Relaxed surfaces of CS35W18 (P3m1)

Miller indices refer to the conventional cell with roughly a = 9.5 Å, c = 12.3 Å. A slab's termination, or an adsorbate's site, needn't be the most stable one. Unless it was free, the lattice is the bulk crystal's, which may come from another functional.

A (0001) slab (1 C, 35 S and 18 W atoms), relaxed in r2SCAN+rVV10 with the first 18 atoms held:
54
Lattice="9.5114 0 0 -4.7557 8.2371 0 0 0 24.1235" pbc="T T F"
S 1.588 0.917 10.496
S 4.756 0.915 10.495
S 7.923 0.917 10.496
S 0 3.662 10.495
S 3.171 3.661 10.495
S 6.341 3.661 10.495
S -1.585 6.406 10.495
S 1.585 6.406 10.495
S 4.756 6.403 10.496
S 0 0 13.504
S 4.756 2.746 13.644
S -1.584 2.759 13.625
S 1.584 2.759 13.625
S -3.159 5.486 13.625
S 0 5.491 13.617
S 3.159 5.486 13.625
S -1.574 8.23 13.625
S 1.574 8.23 13.625
S 1.584 0.915 7.372
S 4.756 0.915 7.37
S 7.927 0.915 7.372
S 0 3.661 7.37
S 3.171 3.661 7.37
S 6.341 3.661 7.37
S -1.585 6.407 7.37
S 1.585 6.407 7.37
S 4.756 6.408 7.372
W 0 0 8.936
W 3.171 0 8.932
W 6.341 0 8.932
W -1.585 2.746 8.932
W 1.585 2.746 8.932
W 4.756 2.746 8.933
W -3.17 5.491 8.932
W 0 5.491 8.932
W 3.17 5.491 8.932
W 1.559 0.9 15.16
W 4.756 0.901 15.189
W 7.952 0.9 15.16
W 0 3.669 15.188
W 3.158 3.668 15.189
W 6.353 3.668 15.189
W -1.579 6.403 15.188
W 1.579 6.403 15.188
W 4.756 6.437 15.16
C 0 0 16.076
S -1.566 2.726 16.742
S 1.566 2.726 16.742
S 4.756 2.746 16.748
S -3.177 5.518 16.742
S 3.177 5.518 16.742
S -1.612 8.23 16.742
S 1.612 8.23 16.742
S 0 5.491 16.756

A (11-20) slab (3 C, 105 S and 54 W atoms), relaxed in r2SCAN+rVV10:
162
Lattice="12.4411 0 0 0 16.4742 0 0 0 27.4765" pbc="T T F"
S 4.711 0.008 7.323
S 7.75 1.823 7.281
S 10.911 1.818 7.292
S 1.602 5.496 7.29
S 7.735 7.312 7.29
S 10.903 7.316 7.276
S 1.604 10.973 7.346
S 7.749 12.807 7.285
S 10.907 12.799 7.293
S 1.551 16.472 7.277
S 4.789 5.461 7.378
S 4.775 11.037 7.375
W 9.327 0.229 7.668
W 3.12 1.598 7.676
W 9.327 5.73 7.667
W 9.322 11.208 7.672
W 3.183 12.598 7.699
W 3.312 7.11 7.752
W 9.325 2.842 8.876
W 3.109 4.488 8.883
S 1.481 8.203 8.935
C 4.26 8.339 8.879
W 9.325 8.333 8.875
W 9.324 13.824 8.877
W 3.111 15.472 8.892
S 1.485 2.763 8.984
S 4.732 2.757 9.016
S 7.711 4.564 9.003
S 10.941 4.567 9.006
W 3.144 9.973 9.003
S 7.702 10.05 9.004
S 10.94 10.055 9.007
S 1.512 13.729 9.003
S 7.707 15.549 9.003
S 10.94 15.547 9.009
S 4.74 13.762 9.068
S 7.799 1.866 10.527
S 10.842 1.865 10.532
S 1.602 5.464 10.54
S 4.64 5.471 10.536
W 3.118 7.336 10.531
S 7.797 7.358 10.522
S 10.842 7.357 10.531
S 7.798 12.848 10.528
S 10.84 12.848 10.533
S 1.571 16.451 10.513
W 3.101 1.848 10.551
W 9.321 5.478 10.558
S 1.562 10.939 10.57
S 4.671 10.95 10.581
W 9.318 10.967 10.559
W 3.105 12.807 10.579
S 4.612 16.447 10.576
W 9.318 16.46 10.56
S 1.536 2.732 12.141
S 1.556 8.173 12.147
S 4.701 8.196 12.12
S 4.661 2.675 12.172
W 9.318 2.776 12.161
W 3.123 4.533 12.159
S 7.756 4.603 12.157
S 10.882 4.603 12.16
W 9.316 8.266 12.159
W 3.115 10.008 12.15
S 7.755 10.093 12.157
S 10.879 10.093 12.16
S 1.53 13.673 12.162
S 4.644 13.723 12.194
W 9.314 13.759 12.162
W 3.06 15.546 12.193
S 7.752 15.589 12.162
S 10.879 15.583 12.158
W 9.32 0.036 13.738
W 3.066 1.758 13.738
S 7.75 1.856 13.738
S 10.885 1.861 13.738
S 4.694 5.446 13.738
S 1.569 5.459 13.738
W 9.317 5.526 13.738
W 3.138 7.281 13.738
S 7.749 7.349 13.738
S 10.883 7.35 13.738
S 1.542 10.907 13.738
S 4.67 10.931 13.738
W 9.315 11.017 13.738
W 3.094 12.752 13.738
S 7.746 12.841 13.738
S 10.882 12.84 13.738
S 1.397 16.449 13.738
C 4.006 16.434 13.738
S 1.536 2.732 15.335
S 4.661 2.675 15.305
W 9.318 2.776 15.315
W 3.123 4.533 15.318
S 7.756 4.603 15.32
S 10.882 4.603 15.316
S 1.556 8.173 15.33
W 9.316 8.266 15.317
W 3.115 10.008 15.326
S 7.755 10.093 15.319
S 10.879 10.093 15.316
S 1.53 13.673 15.315
S 4.644 13.723 15.282
W 9.314 13.759 15.314
W 3.06 15.546 15.284
S 7.752 15.589 15.314
S 10.879 15.583 15.318
S 4.701 8.196 15.357
W 3.101 1.848 16.925
S 7.799 1.866 16.949
S 10.842 1.865 16.945
S 1.602 5.464 16.937
S 4.64 5.471 16.94
W 9.321 5.478 16.918
W 3.118 7.336 16.945
S 10.842 7.357 16.946
S 1.562 10.939 16.907
S 4.671 10.95 16.895
W 9.318 10.967 16.918
W 3.105 12.807 16.898
S 7.798 12.848 16.949
S 10.84 12.848 16.944
S 4.612 16.447 16.9
W 9.318 16.46 16.916
S 7.797 7.358 16.955
S 1.571 16.451 16.964
S 4.74 13.762 18.408
S 1.485 2.763 18.493
S 4.732 2.757 18.46
S 7.711 4.564 18.474
S 10.941 4.567 18.471
S 1.481 8.203 18.542
W 3.144 9.973 18.474
S 7.702 10.05 18.472
S 10.94 10.055 18.469
S 1.512 13.729 18.474
S 7.707 15.549 18.473
S 10.94 15.547 18.467
W 9.325 2.842 18.6
W 3.109 4.488 18.594
C 4.26 8.339 18.598
W 9.325 8.333 18.602
W 9.324 13.824 18.599
W 3.111 15.472 18.585
W 3.312 7.11 19.724
W 9.327 0.229 19.808
W 3.12 1.598 19.801
W 9.327 5.73 19.81
W 9.322 11.208 19.805
W 3.183 12.598 19.777
S 4.789 5.461 20.099
S 1.604 10.973 20.13
S 4.775 11.037 20.101
S 4.711 0.008 20.153
S 7.75 1.823 20.195
S 10.911 1.818 20.184
S 1.602 5.496 20.186
S 7.735 7.312 20.187
S 10.903 7.316 20.2
S 7.749 12.807 20.192
S 10.907 12.799 20.183
S 1.551 16.472 20.2

A (0001) slab (1 C, 35 S and 18 W atoms), relaxed in r2SCAN+rVV10 with the first 18 atoms held:
54
Lattice="9.5114 0 0 -4.7557 8.2371 0 0 0 24.1737" pbc="T T F"
C 0 0 9.968
S -1.566 2.725 10.606
S 1.566 2.725 10.606
S 4.756 2.746 10.612
S -3.179 5.518 10.606
S 0 5.491 10.62
S 3.179 5.518 10.606
S -1.613 8.231 10.606
S 1.613 8.231 10.606
S 1.58 0.912 13.678
S 4.756 0.915 13.678
S 7.931 0.912 13.678
S 0 3.66 13.677
S 3.17 3.661 13.678
S 6.341 3.661 13.678
S -1.586 6.407 13.677
S 1.586 6.407 13.677
S 4.756 6.413 13.678
S 0 0 7.368
S 4.756 2.746 7.511
S -1.584 2.759 7.492
S 1.584 2.759 7.492
S -3.158 5.486 7.492
S 0 5.491 7.484
S 3.158 5.486 7.492
S -1.574 8.229 7.492
S 1.574 8.229 7.492
W 1.553 0.896 9.028
W 7.959 0.896 9.028
W 4.756 6.444 9.028
W 4.756 0.902 9.056
W 0 3.67 9.054
W 3.159 3.668 9.056
W 6.353 3.668 9.056
W -1.578 6.402 9.054
W 1.578 6.402 9.054
W 0 0 15.247
W 3.169 0 15.24
W 6.342 0 15.24
W -1.585 2.745 15.24
W 1.585 2.745 15.24
W 4.756 2.746 15.239
W -3.171 5.492 15.24
W 0 5.491 15.238
W 3.171 5.492 15.24
S 1.587 0.916 16.805
S 4.756 0.915 16.802
S 7.924 0.916 16.805
S 0 3.661 16.801
S 3.171 3.661 16.802
S 6.341 3.661 16.802
S -1.585 6.406 16.801
S 1.585 6.406 16.801
S 4.756 6.405 16.805

A (10-12) slab (3 C, 105 S and 54 W atoms), relaxed in r2SCAN+rVV10 with the first 60 atoms held:
162
Lattice="9.5114 0 0 0 20.6442 0 0 0 29.9033" pbc="T T F"
S 1.584 10.647 12.334
S 7.927 10.647 12.334
S 4.756 10.648 12.357
S 0 5.096 12.605
S 3.171 5.098 12.602
S 6.34 5.098 12.602
W 0 12.315 13.032
W 3.159 12.315 13.034
W 6.353 12.315 13.034
S 0 14.713 13.184
S 3.179 14.726 13.157
S 6.333 14.726 13.157
S 0 19.477 13.419
S 3.176 19.475 13.42
S 6.336 19.475 13.42
W 0 1.235 13.561
W 3.171 1.234 13.561
W 6.341 1.234 13.561
S 0 8.372 13.9
S 3.181 8.439 14.001
S 6.33 8.439 14.001
S 1.585 2.907 14.257
S 4.756 2.908 14.256
S 7.926 2.907 14.257
W 1.552 10.087 14.683
W 4.756 10.107 14.701
W 7.959 10.087 14.683
S 1.566 12.497 14.84
S 4.756 12.517 14.832
S 7.945 12.497 14.84
S 1.586 17.286 15.072
S 4.756 17.291 15.069
S 7.925 17.286 15.072
W 1.586 19.688 15.215
W 4.756 19.693 15.222
W 7.926 19.688 15.215
S 4.756 6.25 15.645
S 1.597 6.25 15.655
S 7.914 6.25 15.655
S 0 0.716 15.911
S 3.167 0.718 15.911
S 6.344 0.718 15.911
C 0 9.938 15.973
W 0 7.941 16.304
W 3.178 7.923 16.349
W 6.334 7.923 16.349
S 3.143 10.317 16.486
S 6.368 10.317 16.486
S 0 15.094 16.728
S 3.17 15.096 16.728
S 6.341 15.096 16.728
W 0 17.496 16.869
W 3.171 17.497 16.87
W 6.341 17.497 16.87
S 0 4.074 17.321
S 3.172 4.074 17.298
S 6.34 4.074 17.298
S 1.585 19.169 17.566
S 4.756 19.167 17.569
S 7.927 19.169 17.566
S 1.64 0.095 7.055
S 7.871 0.095 7.055
S 4.756 20.625 7.088
S 3.178 17.289 7.308
S 6.333 17.289 7.308
S 0 17.49 7.397
S 0 9.152 7.477
W 4.756 18.838 8.24
W 1.786 18.952 8.196
W 7.726 18.952 8.196
S 1.58 5.411 8.395
S 7.932 5.411 8.395
S 4.756 5.58 8.384
S 3.05 9.265 8.523
S 6.461 9.265 8.523
W 1.252 7.659 8.737
W 8.259 7.659 8.737
W 4.756 7.878 8.796
S 4.756 14.934 8.935
S 1.566 15.059 9.033
S 7.946 15.059 9.033
W 3.239 16.659 9.75
W 6.272 16.659 9.75
W 0 16.723 9.751
S 0 19.197 9.845
S 3.209 19.134 10.04
S 6.302 19.134 10.04
S 0 3.171 10.103
S 3.18 3.242 10.088
S 6.332 3.242 10.088
W 0 5.559 10.274
W 3.181 5.646 10.254
W 6.33 5.646 10.254
S 0 12.825 10.676
S 3.147 12.815 10.684
S 6.364 12.815 10.684
S 1.551 7.317 10.996
S 7.961 7.317 10.996
S 4.756 7.359 11.012
C 4.756 16.495 11.061
W 4.756 14.49 11.337
W 1.576 14.5 11.38
W 7.936 14.5 11.38
S 1.607 16.891 11.531
S 7.904 16.891 11.531
S 1.589 1.028 11.765
S 4.756 1.034 11.762
S 7.923 1.028 11.765
W 1.586 3.427 11.9
W 4.756 3.432 11.9
W 7.926 3.427 11.9
W 1.592 5.744 17.999
W 4.756 5.739 18
W 7.919 5.744 17.999
S 4.756 8.135 18.147
S 1.578 8.15 18.119
S 7.934 8.15 18.119
S 1.582 12.911 18.35
S 4.756 12.898 18.371
S 7.929 12.911 18.35
W 1.588 15.305 18.526
W 4.756 15.299 18.527
W 7.923 15.305 18.526
S 4.756 1.771 18.945
S 1.607 1.853 18.915
S 7.904 1.853 18.915
S 0 16.978 19.221
S 3.175 16.977 19.224
S 6.337 16.977 19.224
W 0 3.564 19.64
W 3.193 3.534 19.667
W 6.319 3.534 19.667
S 3.185 5.938 19.81
S 6.326 5.938 19.81
S 0 5.969 19.799
S 0 10.633 19.871
S 3.157 10.633 19.983
S 6.354 10.633 19.983
W 0 13.123 20.145
W 3.151 13.097 20.154
W 6.36 13.097 20.154
S 4.756 14.743 20.876
S 1.589 14.772 20.875
S 7.922 14.772 20.875
C 4.756 3.511 21.124
W 1.483 1.519 21.185
W 8.029 1.519 21.185
W 4.756 1.687 21.285
S 0 20.406 21.348
S 1.56 3.802 21.506
S 7.952 3.802 21.506
W 1.46 10.924 21.696
W 4.756 10.879 21.724
W 8.051 10.924 21.696
S 3.159 12.451 22.542
S 6.353 12.451 22.542
S 0 12.549 22.596
S 3.059 0.878 22.712
S 6.452 0.878 22.712
S 4.756 9.116 22.896
S 1.529 9.165 22.879
S 7.983 9.165 22.879

A (01-12) slab (3 C, 105 S and 54 W atoms), relaxed in r2SCAN+rVV10 with the first 60 atoms held:
162
Lattice="9.5114 0 0 0 20.6442 0 0 0 29.9563" pbc="T T F"
S 0 11.598 12.339
S 3.179 11.568 12.334
S 6.333 11.568 12.334
S 1.58 17.095 12.658
S 4.756 17.093 12.657
S 7.931 17.095 12.658
W 1.578 9.927 13.04
W 4.756 9.878 13.035
W 7.934 9.927 13.04
S 1.574 7.527 13.186
S 7.937 7.527 13.186
S 4.756 7.448 13.278
S 1.585 2.713 13.473
S 4.756 2.713 13.473
S 7.926 2.713 13.473
W 1.585 0.31 13.617
W 4.756 0.31 13.618
W 7.926 0.31 13.617
S 1.566 13.797 14.017
S 4.756 13.784 14
S 7.945 13.797 14.017
S 0 19.279 14.308
S 3.169 19.283 14.311
S 6.342 19.283 14.311
W 0 12.108 14.687
W 3.159 12.11 14.687
W 6.353 12.11 14.687
S 0 9.707 14.842
S 3.159 9.717 14.839
S 6.353 9.717 14.839
S 0 4.904 15.127
S 3.167 4.904 15.125
S 6.344 4.904 15.125
W 0 2.502 15.271
W 3.171 2.502 15.272
W 6.341 2.502 15.272
S 3.143 15.977 15.664
S 6.368 15.977 15.664
S 1.586 0.83 15.965
S 4.756 0.831 15.967
S 7.926 0.83 15.965
C 0 15.587 16.168
W 1.552 14.306 16.378
W 4.756 14.317 16.354
W 7.959 14.306 16.378
S 1.584 11.893 16.483
S 4.756 11.914 16.476
S 7.927 11.893 16.483
S 1.585 7.096 16.782
S 4.756 7.099 16.783
S 7.927 7.096 16.782
W 1.586 4.693 16.926
W 4.756 4.697 16.92
W 7.926 4.693 16.926
S 1.577 18.141 17.298
S 7.934 18.141 17.298
S 4.756 18.171 17.303
S 0 3.022 17.621
S 3.176 3.024 17.622
S 6.336 3.024 17.622
S 0 1.61 6.904
S 3.227 1.651 6.916
S 6.284 1.651 6.916
S 1.599 4.932 7.326
S 7.912 4.932 7.326
S 4.756 5.023 7.274
S 4.756 13.045 7.526
W 0 3.348 8.114
W 3.294 3.384 8.139
W 6.218 3.384 8.139
S 0 16.62 8.439
S 3.176 16.785 8.448
S 6.336 16.785 8.448
S 1.705 12.932 8.578
S 7.807 12.932 8.578
W 0 14.32 8.846
W 3.504 14.537 8.788
W 6.008 14.537 8.788
S 0 7.196 9.03
S 3.189 7.223 9.05
S 6.322 7.223 9.05
W 1.61 5.535 9.726
W 4.756 5.543 9.737
W 7.901 5.535 9.726
S 1.597 3.069 9.852
S 7.914 3.069 9.852
S 4.756 3.041 9.953
S 1.578 18.953 10.143
S 7.934 18.953 10.143
S 4.756 19.022 10.159
W 1.575 16.549 10.309
W 7.937 16.549 10.309
W 4.756 16.635 10.326
S 1.608 9.406 10.696
S 7.903 9.406 10.696
S 3.206 14.878 11.047
S 6.305 14.878 11.047
S 0 14.838 11.061
C 4.756 8.992 11.219
W 0 7.74 11.387
W 3.194 7.726 11.412
W 6.317 7.726 11.412
S 0 5.334 11.506
S 3.169 5.317 11.527
S 6.343 5.317 11.527
S 0 0.52 11.816
S 3.167 0.52 11.82
S 6.344 0.52 11.82
W 0 18.765 11.951
W 3.17 18.764 11.955
W 6.342 18.764 11.955
W 0 16.451 18.003
W 3.177 16.505 18.014
W 6.335 16.505 18.014
S 0 14.026 18.244
S 3.181 14.108 18.151
S 6.33 14.108 18.151
S 0 9.293 18.433
S 3.169 9.28 18.412
S 6.342 9.28 18.412
W 0 6.89 18.584
W 3.167 6.884 18.582
W 6.345 6.884 18.582
S 0 20.409 18.893
S 3.195 20.398 18.903
S 6.316 20.398 18.903
S 1.581 5.212 19.279
S 4.756 5.211 19.274
S 7.931 5.212 19.279
W 1.579 18.686 19.633
W 7.933 18.686 19.633
W 4.756 18.674 19.658
S 1.593 16.295 19.822
S 4.756 16.29 19.826
S 7.919 16.295 19.822
S 4.756 11.562 19.966
S 1.603 11.551 20.066
S 7.909 11.551 20.066
W 1.602 9.086 20.218
W 4.756 9.066 20.205
W 7.909 9.086 20.218
S 0 7.437 20.934
S 3.168 7.411 20.93
S 6.343 7.411 20.93
W 0 0.199 21.109
W 3.059 0.182 21.15
W 6.453 0.182 21.15
S 3.136 18.533 21.5
S 6.375 18.533 21.5
S 0 18.556 21.504
S 1.585 1.858 21.602
S 7.927 1.858 21.602
W 3.294 11.246 21.785
W 6.218 11.246 21.785
W 0 11.295 21.8
C 4.756 0.525 21.93
S 1.595 9.714 22.611
S 7.917 9.714 22.611
S 4.756 9.611 22.662
S 3.225 12.989 22.993
S 6.286 12.989 22.993
S 0 13.057 22.975
